Relaxed surfaces of MnBi3N2Ca6 (I4/mmm)

Miller indices refer to the conventional cell with roughly a = 4.9 Å, c = 24.0 Å. A slab's termination, or an adsorbate's site, needn't be the most stable one. Unless it was free, the lattice is the bulk crystal's, which may come from another functional.

A (001) slab (3 Bi, 6 Ca, 1 Mn and 2 N atoms, net moment 4.3 μB), relaxed in r2SCAN+rVV10:
12
Lattice="4.8226 0 0 0 4.8226 0 0 0 24.4636" pbc="T T F"
Ca 0 0 7.641
Bi 2.411 2.411 7.719
Ca 2.411 0 10.064
Ca 0 2.411 10.064
N 0 0 10.225
Mn 0 0 12.232
Bi 2.411 2.411 12.232
N 0 0 14.239
Ca 2.411 0 14.4
Ca 0 2.411 14.4
Bi 2.411 2.411 16.745
Ca 0 0 16.822
